Relaxed point defects in MnNi9O10 (C2/m)

Each is one defect in a periodic cell, named by the atoms that it adds and removes. Nearby atoms may have rearranged, and its site needn't be the most stable one. Unless it was free, the lattice is the bulk crystal's, which may come from another functional.

One Ni vacancy (Mn6Ni53O60, net moment 18 μB), relaxed in r2SCAN+U:
119
Lattice="8.9636 0 5.074 -5.8272 -7.4411 5.0768 20.618 0 -5.0797" pbc="T T T"
Ni 17.904 0 -3.814
O 21.446 0 -3.278
O 16.584 -1.502 -3.176
Ni 20.198 -1.447 -2.536
Ni 15.246 0 -2.532
Ni 25.04 0 -2.513
O 18.849 -2.972 -1.884
O 13.895 -1.502 -1.894
O 8.962 0 -1.902
O 18.83 0 -1.892
Ni 17.483 -4.473 -1.276
Ni 12.559 -2.969 -1.279
Ni 17.471 -1.471 -1.284
Ni 12.567 0 -1.281
O 11.239 -1.454 -0.659
O 16.19 -5.976 -0.64
O 16.17 -2.935 -0.649
O 20.912 -1.643 -0.568
O 6.265 0 -0.646
O 16.13 0 -0.629
O 25.98 0 -0.648
Mn 14.791 -4.475 -0.003
Mn 9.86 -2.989 -0.006
Mn 19.716 -2.981 -0.002
Ni 4.939 -1.469 0.004
Ni 14.786 -1.478 -0.004
Ni 24.593 -1.439 -0.036
Ni 9.862 0 -0.002
Ni 19.73 0 -0.011
O 8.474 -4.507 0.643
O 18.459 -4.365 0.577
O 23.265 -2.934 0.64
O 8.489 -1.452 0.644
O 18.36 -1.468 0.635
O 3.588 0 0.648
O 13.454 0 0.64
O 13.401 -5.978 0.653
O 13.41 -2.942 0.655
O 23.35 0 0.742
Ni 7.193 -5.999 1.238
Ni 21.984 -1.443 1.235
Ni 17.012 -6.015 1.348
Ni 12.092 -4.478 1.269
Ni 21.962 -4.472 1.26
Ni 7.171 -2.969 1.263
Ni 17.019 -2.966 1.271
Ni 12.106 -1.476 1.275
Ni 7.154 0 1.274
Ni 17.015 0 1.267
Ni 2.221 -1.426 1.351
O 20.616 -5.952 1.886
O 10.757 -5.939 1.9
O 5.81 -4.474 1.873
O 15.717 -4.474 1.948
O 20.601 -2.967 1.87
O 5.826 -1.489 1.889
O 15.677 -1.488 1.898
O 10.753 0 1.896
O 20.605 0 1.884
O 0.926 -2.967 1.951
O 10.775 -2.975 1.953
Ni 4.48 -5.971 2.536
Ni 14.371 -5.994 2.54
Ni -0.441 -4.474 2.539
Ni 9.41 -4.483 2.53
Ni 19.293 -4.463 2.539
Ni 4.502 -2.978 2.542
Ni 14.35 -2.967 2.536
Ni 24.201 -2.958 2.527
Ni 9.414 -1.477 2.539
Ni 19.271 -1.47 2.533
Ni 14.339 0 2.535
O 18.004 -5.855 3.121
O 3.115 -4.489 3.121
O 22.84 -4.463 3.114
O 8.049 -2.979 3.117
O 17.906 -2.952 3.118
O 3.213 -1.586 3.124
O 8.067 -5.939 3.183
O 13.021 -4.469 3.193
O 13.015 -1.492 3.178
O 8.075 0 3.175
Ni 1.788 -5.961 3.801
Ni 11.644 -5.97 3.793
Ni 21.496 -5.968 3.793
Ni 6.732 -4.472 3.798
Ni 16.602 -4.518 3.8
Ni 11.656 -2.968 3.801
Ni 1.811 -2.923 3.803
Ni 6.705 -1.473 3.796
Ni 16.579 -1.48 3.799
Ni 11.669 0 3.815
O 5.412 -5.987 4.418
O 0.459 -4.484 4.434
O 10.343 -4.506 4.428
O 20.219 -4.491 4.428
O 15.25 -2.957 4.431
O 5.428 -2.95 4.431
O 10.362 -1.465 4.437
O 15.085 -5.798 4.509
Ni 18.766 -6.002 5.04
Ni -0.888 -5.972 5.081
Ni 8.959 -5.964 5.073
Mn 4.033 -4.452 5.07
Mn 13.889 -4.46 5.074
Mn 8.964 -2.966 5.074
Ni 8.954 0 5.062
O 2.662 -5.989 5.721
O 12.533 -5.973 5.712
O 7.583 -4.499 5.731
O 12.631 -3.076 5.654
O 7.574 -1.463 5.73
Ni 11.192 -4.475 6.348
Ni 6.264 -2.963 6.346
Ni 6.279 -5.965 6.352
O 9.849 -5.953 6.975
O 4.948 -4.466 7.03
Ni 3.587 -5.964 7.616
O 7.188 -5.949 8.255
